Relaxed structures from a DFT study of Zn on B's site in BN (F-43m)

They can include metastable forms and reference structures, such as a clean host or a free molecule. Learned potentials proposed many of the starting structures, and made any amorphous part.

A periodic cell (B127N128Zn, charge +1, net moment 2 μB), relaxed in DD-r2SCAN (22.4% exact exchange):
256
Lattice="-7.1836 7.1836 7.1836 7.1836 -7.1836 7.1836 7.1836 7.1836 -7.1836" pbc="T T T"
B 7.178 5.353 -5.353
N 8.089 4.467 -4.465
N 6.285 6.286 -4.486
N 4.465 8.091 -4.465
B 7.178 3.578 -3.578
B 10.776 3.589 -3.59
B 5.382 5.383 -3.585
B 3.577 7.179 -3.578
N 4.495 2.698 -2.697
N 8.08 2.689 -2.688
N 11.673 2.692 -2.693
N 2.697 4.496 -2.697
N 6.285 4.489 -2.692
N 4.488 6.286 -2.692
N 2.688 8.081 -2.688
B 3.608 1.804 -1.801
B 7.182 1.793 -1.792
B 1.803 3.609 -1.801
B 5.39 3.594 -1.793
B 8.976 3.59 -1.792
B 3.593 5.391 -1.793
B 7.182 5.387 -1.792
B 1.792 7.183 -1.792
B 5.386 7.184 -1.792
B 3.589 8.978 -1.792
N 1.055 1.056 -1.028
N 4.49 0.899 -0.899
N 8.08 0.897 -0.896
N 2.725 2.727 -0.903
N 6.285 2.694 -0.897
N 9.875 2.694 -0.897
N 0.898 4.491 -0.899
N 4.496 4.498 -0.897
N 8.08 4.49 -0.897
N 2.693 6.286 -0.897
N 6.286 6.287 -0.898
N 0.896 8.081 -0.896
N 4.489 8.081 -0.897
N 2.693 9.876 -0.897
B 3.6 0.001 0.002
B 7.182 0 0
B 10.768 -0.001 0
B 1.839 1.84 0.001
B 5.39 1.797 0.001
B 8.975 1.796 0.001
B 12.535 1.83 -0.004
B 0 3.601 0.002
B 3.608 3.609 0.004
B 7.183 3.592 0.001
B 10.761 3.605 -0.004
B 1.796 5.391 0.001
B 5.391 5.392 0.002
B -0.001 7.184 0
B 3.591 7.184 0.001
B 1.795 8.977 0.001
B 3.604 10.762 -0.004
B 1.828 12.536 -0.004
N 4.49 -0.899 0.9
N 8.08 -0.897 0.898
N 2.7 0.9 0.9
N 6.285 0.896 0.896
N 9.874 0.899 0.9
N 0.899 2.702 0.9
N 4.492 2.695 0.898
N 8.08 2.694 0.897
N -0.9 4.491 0.9
N 2.694 4.493 0.898
N 6.286 4.49 0.898
N 0.895 6.286 0.896
N 4.489 6.287 0.898
N -0.898 8.081 0.898
N 2.692 8.081 0.897
N 0.898 9.876 0.9
N 1.055 -1.028 1.056
N -1.029 1.056 1.056
B 3.608 -1.801 1.805
B 7.182 -1.792 1.793
B 1.839 0 1.841
B 5.39 0.001 1.797
B 8.975 0 1.797
B 12.535 -0.004 1.83
B -0.001 1.84 1.841
B 3.6 1.801 1.801
B 7.182 1.792 1.792
B 10.758 1.802 1.802
B -1.803 3.609 1.805
B 1.8 3.601 1.801
B 5.389 3.589 1.793
B 8.974 3.594 1.794
B -0.001 5.391 1.797
B 3.588 5.39 1.793
B 7.182 5.387 1.794
B -1.794 7.183 1.793
B 1.791 7.183 1.792
B 5.386 7.183 1.794
B -0.001 8.977 1.797
B 3.593 8.976 1.794
B 1.801 10.759 1.802
N 4.495 -2.697 2.698
N 8.08 -2.689 2.69
N 11.673 -2.693 2.693
N 2.726 -0.904 2.727
N 6.285 -0.897 2.694
N 9.875 -0.898 2.695
N 0.899 0.9 2.702
N 4.492 0.897 2.696
N 8.08 0.897 2.694
N -0.905 2.727 2.727
N 2.692 2.694 2.694
N 6.285 2.684 2.684
N 9.871 2.697 2.698
N -2.699 4.496 2.698
N 0.896 4.493 2.696
N 4.483 4.485 2.685
N 8.08 4.488 2.691
N -0.899 6.286 2.694
N 2.683 6.286 2.684
N 6.283 6.284 2.692
N -2.69 8.081 2.69
N 0.896 8.081 2.694
N 4.487 8.081 2.691
N -0.899 9.876 2.695
N 2.696 9.872 2.698
B 7.178 -3.579 3.578
B 10.776 -3.59 3.59
B 1.803 -1.801 3.61
B 5.39 -1.793 3.594
B 8.976 -1.793 3.59
B 0 0.001 3.602
B 3.608 0.003 3.609
B 7.183 0.001 3.593
B -1.803 1.804 3.61
B 1.8 1.801 3.601
B 5.389 1.793 3.59
B 8.974 1.794 3.594
B 0.002 3.609 3.609
B 3.589 3.59 3.59
B 7.179 3.575 3.576
B 10.772 3.593 3.594
B -1.794 5.391 3.594
B 1.791 5.39 3.59
B 5.376 5.377 3.575
B 8.978 5.384 3.587
B -3.58 7.179 3.578
B -0.001 7.184 3.593
B 3.574 7.18 3.576
B 7.182 7.183 3.585
B -1.794 8.978 3.59
B 1.793 8.976 3.594
B 5.383 8.979 3.587
N 8.089 -4.466 4.467
N 2.697 -2.697 4.497
N 6.285 -2.692 4.489
N 0.898 -0.899 4.492
N 4.497 -0.898 4.498
N 8.08 -0.898 4.491
N -0.9 0.899 4.492
N 2.694 0.897 4.494
N 6.286 0.897 4.491
N -2.699 2.698 4.497
N 0.896 2.695 4.494
N 4.483 2.685 4.485
N 8.08 2.691 4.489
N -0.899 4.498 4.498
N 2.683 4.485 4.485
N 6.278 4.453 4.453
N 9.875 4.49 4.491
N -2.693 6.286 4.489
N 0.896 6.287 4.491
N 4.451 6.279 4.453
N 8.076 6.286 4.488
N -4.467 8.091 4.467
N -0.899 8.081 4.491
N 2.69 8.081 4.489
N 6.285 8.077 4.488
B 7.149 5.345 5.345
B 5.344 7.15 5.345
B 7.178 -5.354 5.353
B 5.382 -3.585 5.383
B 3.593 -1.793 5.392
B 7.182 -1.793 5.388
B 1.796 0.001 5.392
B 5.391 0.001 5.392
B -0.001 1.797 5.392
B 3.588 1.793 5.39
B 7.182 1.794 5.388
B -1.794 3.594 5.392
B 1.791 3.59 5.39
B 5.376 3.574 5.377
B 8.978 3.587 5.385
B -3.586 5.383 5.383
B 0 5.392 5.392
B 3.573 5.377 5.377
B -1.794 7.184 5.388
B 1.793 7.183 5.388
B 3.586 8.979 5.385
N 6.138 6.139 6.139
N 6.285 -4.487 6.287
N 4.488 -2.692 6.287
N 2.693 -0.897 6.287
N 6.286 -0.898 6.288
N 0.895 0.896 6.286
N 4.489 0.897 6.287
N -0.899 2.694 6.287
N 2.683 2.684 6.287
N 6.283 2.691 6.285
N -2.693 4.489 6.287
N 0.896 4.49 6.287
N 4.452 4.453 6.279
N 8.076 4.488 6.287
N -4.488 6.286 6.287
N -0.899 6.287 6.288
N 2.69 6.284 6.285
N 4.487 8.077 6.287
B 1.792 -1.792 7.183
B 5.386 -1.793 7.184
B -0.001 0 7.184
B 3.591 0.001 7.184
B -1.794 1.793 7.183
B 1.791 1.792 7.184
B 5.386 1.794 7.184
B -0.001 3.592 7.184
B 3.574 3.575 7.18
B 7.182 3.585 7.183
B 5.344 5.345 7.15
B -1.794 5.387 7.184
B 1.793 5.387 7.184
Zn 7.159 7.16 7.161
N 4.465 -4.466 8.091
N 2.688 -2.689 8.082
N 0.896 -0.897 8.082
N 4.489 -0.898 8.082
N -0.898 0.897 8.082
N 2.692 0.897 8.082
N -2.69 2.689 8.082
N 0.896 2.694 8.082
N 4.487 2.691 8.081
N -4.467 4.467 8.091
N -0.899 4.49 8.082
N 2.69 4.488 8.081
N 6.285 4.488 8.078
N 4.487 6.286 8.078
B 3.589 -1.793 8.978
B 1.795 0 8.977
B -0.001 1.796 8.977
B 3.593 1.794 8.976
B -1.794 3.59 8.978
B 1.793 3.594 8.976
B 5.383 3.587 8.98
B 3.586 5.385 8.98
N 2.693 -0.898 9.876
N 0.898 0.899 9.876
N -0.899 2.694 9.876
N 2.696 2.697 9.872
B 1.801 1.802 10.759
B 1.829 -0.005 12.536

A periodic cell (B127N128Zn, net moment 1 μB), relaxed in DD-r2SCAN (22.4% exact exchange):
256
Lattice="-7.1836 7.1836 7.1836 7.1836 -7.1836 7.1836 7.1836 7.1836 -7.1836" pbc="T T T"
B 5.354 7.172 -5.354
N 4.492 4.492 -4.492
N 8.088 4.452 -4.451
N 6.287 6.285 -4.484
N 4.464 8.09 -4.464
B 3.596 3.596 -3.597
B 7.188 3.576 -3.577
B 5.388 5.385 -3.589
B 3.578 7.18 -3.578
N 4.499 2.7 -2.7
N 8.082 2.683 -2.683
N 2.7 4.5 -2.7
N 6.288 4.489 -2.691
N 4.489 6.288 -2.692
N 2.687 8.082 -2.688
B 3.607 1.807 -1.805
B 7.184 1.792 -1.791
B 1.806 3.607 -1.807
B 5.392 3.596 -1.796
B 8.979 3.588 -1.792
B 3.595 5.392 -1.795
B 7.184 5.388 -1.795
B 1.792 7.183 -1.792
B 5.387 7.184 -1.793
B 3.587 8.98 -1.79
B 1.791 10.778 -1.792
N 1.032 1.06 -1.032
N 4.492 0.9 -0.9
N 8.081 0.896 -0.895
N 2.731 2.732 -0.904
N 6.286 2.694 -0.897
N 9.875 2.694 -0.896
N 0.899 4.492 -0.9
N 4.5 4.501 -0.898
N 8.081 4.49 -0.897
N 2.693 6.287 -0.898
N 6.287 6.288 -0.898
N 0.896 8.081 -0.897
N 4.489 8.081 -0.897
N 2.693 9.876 -0.896
N 0.892 11.674 -0.892
B 3.593 0.001 0.001
B 7.183 0 0
B 10.77 0 0
B 1.833 1.832 -0.031
B 5.388 1.796 -0.001
B 8.976 1.796 0.001
B 0 3.596 0
B 3.607 3.607 -0.005
B 7.182 3.592 0
B 1.795 5.389 -0.001
B 5.391 5.392 -0.001
B -0.001 7.184 0
B 3.591 7.184 0.001
B 1.795 8.979 0.002
B -0.002 10.774 0.001
N 4.492 -0.9 0.901
N 8.081 -0.895 0.896
N 2.698 0.896 0.896
N 6.286 0.896 0.896
N 9.874 0.9 0.9
N 0.898 2.7 0.896
N 4.492 2.695 0.896
N 8.08 2.694 0.898
N -0.901 4.492 0.9
N 2.694 4.493 0.896
N 6.286 4.49 0.897
N 0.895 6.286 0.896
N 4.489 6.286 0.897
N -0.897 8.081 0.896
N 2.693 8.081 0.897
N 0.9 9.874 0.901
N -0.896 11.669 0.896
N 1.032 -1.032 1.06
N -1.053 1.053 1.053
B 3.607 -1.805 1.807
B 7.184 -1.792 1.792
B 1.833 -0.031 1.832
B 5.388 -0.001 1.796
B 8.976 0.001 1.797
B 0.011 1.829 1.83
B 3.592 1.793 1.793
B 7.181 1.793 1.793
B 10.758 1.803 1.803
B -1.803 3.609 1.803
B 1.798 3.595 1.795
B 5.386 3.588 1.791
B 8.973 3.596 1.797
B -0.001 5.39 1.797
B 3.588 5.388 1.791
B 7.182 5.388 1.796
B -1.793 7.185 1.793
B 1.791 7.183 1.792
B 5.387 7.182 1.795
B 0.001 8.979 1.796
B 3.595 8.975 1.797
B -1.793 10.775 1.793
B 1.804 10.76 1.807
B 0.03 12.533 1.832
N 4.499 -2.7 2.7
N 8.082 -2.683 2.684
N 2.731 -0.904 2.732
N 6.286 -0.897 2.694
N 9.875 -0.896 2.694
N 0.898 0.896 2.7
N 4.492 0.896 2.695
N 8.08 0.898 2.694
N -0.907 2.719 2.719
N 2.691 2.691 2.691
N 6.285 2.686 2.686
N 9.87 2.699 2.699
N -2.699 4.497 2.699
N 0.895 4.492 2.694
N 4.483 4.484 2.684
N 8.079 4.49 2.693
N -0.898 6.286 2.694
N 2.683 6.285 2.684
N 6.283 6.283 2.691
N -2.686 8.082 2.686
N 0.897 8.08 2.694
N 4.489 8.079 2.691
N -0.896 9.875 2.695
N 2.699 9.868 2.7
B 3.596 -3.597 3.596
B 7.188 -3.577 3.576
B 1.806 -1.807 3.607
B 5.392 -1.796 3.596
B 8.979 -1.792 3.588
B 0 0 3.596
B 3.607 -0.005 3.607
B 7.182 0 3.592
B -1.803 1.803 3.609
B 1.798 1.795 3.595
B 5.386 1.791 3.588
B 8.973 1.796 3.596
B -3.598 3.597 3.597
B 0.003 3.605 3.606
B 3.587 3.587 3.587
B 7.178 3.58 3.58
B -1.797 5.393 3.596
B 1.791 5.388 3.588
B 5.376 5.379 3.577
B -3.58 7.188 3.58
B -0.001 7.184 3.592
B 3.576 7.179 3.576
B -1.792 8.98 3.588
B 1.796 8.975 3.596
N 4.492 -4.492 4.492
N 8.088 -4.452 4.452
N 2.7 -2.7 4.5
N 6.288 -2.691 4.489
N 0.899 -0.9 4.492
N 4.5 -0.898 4.501
N 8.081 -0.897 4.49
N -0.901 0.9 4.493
N 2.694 0.896 4.493
N 6.286 0.897 4.49
N -2.699 2.699 4.497
N 0.895 2.694 4.492
N 4.483 2.684 4.484
N 8.079 2.693 4.49
N -4.494 4.493 4.494
N -0.899 4.496 4.496
N 2.683 4.484 4.484
N 6.276 4.459 4.459
N -2.693 6.288 4.49
N 0.897 6.286 4.49
N 4.451 6.279 4.452
N -4.46 8.091 4.459
N -0.898 8.081 4.49
N 2.69 8.079 4.489
B 5.351 7.153 5.35
B 5.388 -3.589 5.385
B 3.595 -1.796 5.392
B 7.184 -1.795 5.388
B 1.795 -0.001 5.389
B 5.391 -0.001 5.392
B -0.001 1.796 5.39
B 3.588 1.791 5.388
B 7.182 1.795 5.388
B -1.797 3.596 5.393
B 1.791 3.588 5.388
B 5.376 3.576 5.379
B -3.595 5.392 5.392
B 0 5.391 5.392
B 3.576 5.377 5.377
B 7.153 5.36 5.36
B -5.361 7.214 5.36
B -1.796 7.185 5.388
B 1.794 7.183 5.388
B 3.588 8.979 5.385
N 6.123 6.151 6.152
N 6.287 -4.484 6.285
N 4.489 -2.692 6.288
N 2.693 -0.898 6.287
N 6.287 -0.898 6.288
N 0.895 0.896 6.286
N 4.489 0.897 6.287
N -0.898 2.694 6.287
N 2.683 2.683 6.285
N 6.283 2.691 6.284
N -2.693 4.49 6.288
N 0.897 4.49 6.286
N 4.451 4.452 6.279
N -4.491 6.291 6.291
N -0.898 6.287 6.287
N 2.691 6.284 6.284
N 4.484 8.08 6.285
B 5.354 -5.354 7.172
B 3.578 -3.578 7.181
B 1.792 -1.792 7.184
B 5.387 -1.793 7.185
B -0.001 0 7.184
B 3.591 0.001 7.184
B -1.793 1.793 7.186
B 1.791 1.792 7.183
B 5.387 1.795 7.183
B -3.58 3.58 7.189
B -0.001 3.592 7.185
B 3.576 3.576 7.179
B 5.351 5.35 7.153
B -5.361 5.36 7.214
B -1.796 5.388 7.185
B 1.794 5.388 7.183
Zn -7.162 7.162 7.162
N 4.464 -4.465 8.09
N 2.687 -2.688 8.083
N 0.896 -0.897 8.082
N 4.489 -0.897 8.082
N -0.897 0.896 8.081
N 2.693 0.897 8.081
N -2.686 2.686 8.082
N 0.897 2.694 8.081
N 4.489 2.691 8.079
N -4.46 4.459 8.091
N -0.898 4.49 8.081
N 2.69 4.489 8.079
N 4.484 6.285 8.08
B 3.587 -1.79 8.98
B 1.795 0.002 8.979
B 0.001 1.796 8.979
B 3.595 1.797 8.975
B -1.792 3.588 8.98
B 1.796 3.596 8.975
B 3.588 5.385 8.979
N 2.693 -0.896 9.877
N 0.9 0.9 9.875
N -0.896 2.695 9.875
N 2.699 2.7 9.868
B 1.791 -1.792 10.778
B -0.002 0.001 10.774
B -1.793 1.793 10.775
B 1.804 1.807 10.76
N 0.892 -0.893 11.674
N -0.896 0.896 11.669
B 0.03 1.832 12.533

A periodic cell (B127N128Zn, charge -1), relaxed in DD-r2SCAN (22.4% exact exchange):
256
Lattice="-7.1836 7.1836 7.1836 7.1836 -7.1836 7.1836 7.1836 7.1836 -7.1836" pbc="T T T"
B 7.217 5.361 -5.361
B 5.36 7.219 -5.361
N 4.494 4.495 -4.494
N 8.089 4.452 -4.452
N 6.288 6.289 -4.485
N 4.451 8.09 -4.452
B 3.599 3.6 -3.599
B 7.19 3.579 -3.578
B 5.393 5.394 -3.596
B 3.578 7.191 -3.578
N 4.5 2.702 -2.701
N 8.082 2.683 -2.682
N 2.701 4.501 -2.701
N 6.288 4.49 -2.692
N 4.489 6.29 -2.692
N 2.682 8.083 -2.682
B 3.605 1.807 -1.807
B 7.185 1.792 -1.791
B 10.779 1.79 -1.789
B 1.806 3.606 -1.807
B 5.393 3.597 -1.798
B 8.981 3.586 -1.789
B 3.596 5.394 -1.798
B 7.185 5.388 -1.796
B 1.791 7.186 -1.791
B 5.387 7.186 -1.796
B 3.585 8.982 -1.789
B 1.788 10.78 -1.789
N 1.043 1.044 -1.044
N 4.492 0.901 -0.901
N 8.08 0.896 -0.895
N 11.668 0.894 -0.894
N 2.73 2.731 -0.906
N 6.286 2.694 -0.898
N 9.874 2.694 -0.893
N 0.9 4.493 -0.901
N 4.5 4.501 -0.899
N 8.08 4.49 -0.896
N 2.693 6.287 -0.898
N 6.287 6.288 -0.897
N 0.894 8.081 -0.895
N 4.488 8.082 -0.896
N 2.692 9.876 -0.893
N 0.893 11.669 -0.894
Zn -0.001 0 0
B 3.588 0 0.001
B 7.182 0 0.001
B 10.777 0 0
B 1.821 1.822 -0.034
B 5.386 1.796 -0.002
B 8.979 1.796 0.003
B -0.001 3.589 0.001
B 3.604 3.605 -0.007
B 7.182 3.592 0.001
B 1.795 5.387 -0.002
B 5.391 5.392 -0.002
B -0.001 7.184 0.001
B 3.591 7.184 0.001
B 1.794 8.98 0.003
B -0.001 10.778 0
N 4.492 -0.901 0.902
N 8.08 -0.896 0.896
N 11.668 -0.894 0.895
N 2.697 0.894 0.895
N 6.285 0.896 0.896
N 9.873 0.901 0.902
N 0.893 2.698 0.895
N 4.49 2.694 0.895
N 8.079 2.694 0.899
N -0.902 4.493 0.902
N 2.692 4.492 0.895
N 6.284 4.49 0.897
N 0.894 6.286 0.896
N 4.488 6.286 0.897
N -0.897 8.081 0.896
N 2.693 8.08 0.899
N 0.9 9.874 0.902
N -0.896 11.669 0.895
N 1.043 -1.044 1.045
N -1.045 1.044 1.045
B 3.605 -1.807 1.808
B 7.184 -1.792 1.792
B 10.779 -1.79 1.79
B 1.821 -0.035 1.823
B 5.386 -0.002 1.796
B 8.979 0.002 1.796
B -0.036 1.822 1.823
B 3.586 1.79 1.79
B 7.18 1.792 1.792
B 10.76 1.807 1.808
B -1.808 3.606 1.808
B 1.788 3.587 1.79
B 5.384 3.586 1.79
B 8.972 3.597 1.799
B -0.004 5.387 1.796
B 3.585 5.385 1.79
B 7.18 5.388 1.797
B -1.793 7.186 1.792
B 1.791 7.182 1.792
B 5.387 7.181 1.797
B 0.001 8.98 1.796
B 3.596 8.973 1.799
B -1.791 10.78 1.79
B 1.806 10.762 1.808
N 4.5 -2.702 2.702
N 8.082 -2.683 2.683
N 2.73 -0.906 2.732
N 6.286 -0.898 2.695
N 9.874 -0.894 2.694
N 0.893 0.894 2.698
N 4.49 0.894 2.694
N 8.079 0.898 2.695
N -0.908 2.731 2.732
N 2.688 2.689 2.689
N 6.283 2.683 2.683
N 9.865 2.702 2.702
N -2.703 4.501 2.702
N 0.893 4.492 2.694
N 4.481 4.482 2.683
N 8.076 4.49 2.693
N -0.899 6.287 2.695
N 2.682 6.284 2.683
N 6.281 6.282 2.691
N -2.684 8.083 2.683
N 0.897 8.08 2.695
N 4.489 8.078 2.692
N -0.895 9.876 2.694
N 2.701 9.866 2.702
B 3.599 -3.6 3.6
B 7.19 -3.579 3.579
B 1.806 -1.807 3.606
B 5.393 -1.799 3.598
B 8.981 -1.79 3.587
B -0.001 0 3.59
B 3.604 -0.007 3.605
B 7.182 0 3.592
B -1.808 1.807 3.606
B 1.788 1.79 3.588
B 5.384 1.79 3.587
B 8.972 1.799 3.598
B -3.601 3.6 3.6
B -0.009 3.605 3.605
B 3.583 3.584 3.584
B 7.175 3.579 3.579
B -1.8 5.394 3.598
B 1.789 5.385 3.587
B 5.375 5.376 3.578
B -3.58 7.191 3.579
B -0.001 7.184 3.592
B 3.578 7.176 3.579
B -1.791 8.982 3.587
B 1.797 8.973 3.598
N 4.494 -4.495 4.495
N 8.089 -4.452 4.453
N 2.701 -2.702 4.502
N 6.288 -2.692 4.491
N 0.9 -0.901 4.494
N 4.5 -0.9 4.501
N 8.08 -0.896 4.49
N -0.902 0.901 4.494
N 2.692 0.894 4.492
N 6.284 0.896 4.49
N -2.703 2.702 4.502
N 0.893 2.694 4.492
N 4.481 2.682 4.482
N 8.076 2.692 4.491
N -4.496 4.495 4.495
N -0.901 4.501 4.501
N 2.681 4.482 4.482
N 6.276 4.452 4.453
N -2.693 6.29 4.491
N 0.895 6.286 4.49
N 4.451 6.277 4.453
N -4.453 8.09 4.453
N -0.898 8.082 4.49
N 2.691 8.078 4.491
B 7.217 -5.361 5.362
B 5.393 -3.596 5.395
B 3.596 -1.799 5.394
B 7.185 -1.796 5.388
B 1.794 -0.002 5.388
B 5.391 -0.002 5.392
B -0.004 1.796 5.388
B 3.585 1.79 5.386
B 7.18 1.796 5.388
B -1.8 3.597 5.394
B 1.789 3.586 5.385
B 5.375 3.578 5.377
B -3.598 5.394 5.395
B -0.003 5.392 5.392
B 3.577 5.376 5.377
B 7.148 5.361 5.362
B 5.36 7.149 5.362
B -5.362 7.219 5.362
B -1.798 7.186 5.388
B 1.795 7.181 5.388
N 6.138 6.139 6.14
N 6.288 -4.486 6.29
N 4.489 -2.692 6.29
N 2.693 -0.898 6.288
N 6.287 -0.898 6.289
N 0.894 0.896 6.286
N 4.488 0.896 6.286
N -0.899 2.694 6.288
N 2.682 2.683 6.284
N 6.281 2.69 6.283
N -2.693 4.49 6.29
N 0.895 4.49 6.286
N 4.451 4.452 6.278
N -4.487 6.289 6.29
N -0.899 6.288 6.289
N 2.689 6.282 6.283
B 5.36 5.361 7.149
B 5.36 -5.361 7.219
B 3.578 -3.579 7.192
B 1.791 -1.792 7.186
B 5.387 -1.796 7.187
B -0.001 0 7.184
B 3.591 0 7.184
B -1.793 1.792 7.186
B 1.791 1.792 7.182
B 5.387 1.797 7.182
B -3.58 3.579 7.192
B -0.001 3.592 7.184
B 3.578 3.579 7.177
B -5.362 5.361 7.219
B -1.798 5.388 7.187
B 1.795 5.388 7.182
N 4.451 -4.452 8.091
N 2.682 -2.683 8.084
N 0.894 -0.896 8.082
N 4.488 -0.896 8.082
N -0.897 0.896 8.082
N 2.693 0.898 8.081
N -2.684 2.683 8.084
N 0.897 2.694 8.081
N 4.489 2.692 8.078
N -4.453 4.452 8.091
N -0.898 4.49 8.082
N 2.691 4.49 8.078
B 3.585 -1.79 8.983
B 1.794 0.002 8.981
B 0.001 1.796 8.981
B 3.596 1.799 8.974
B -1.791 3.586 8.983
B 1.797 3.597 8.974
N 2.692 -0.894 9.876
N 0.9 0.901 9.874
N -0.895 2.694 9.876
N 2.701 2.702 9.866
B 1.788 -1.79 10.781
B -0.001 0 10.779
B -1.791 1.79 10.781
B 1.806 1.807 10.762
N 0.893 -0.894 11.67
N -0.895 0.894 11.67
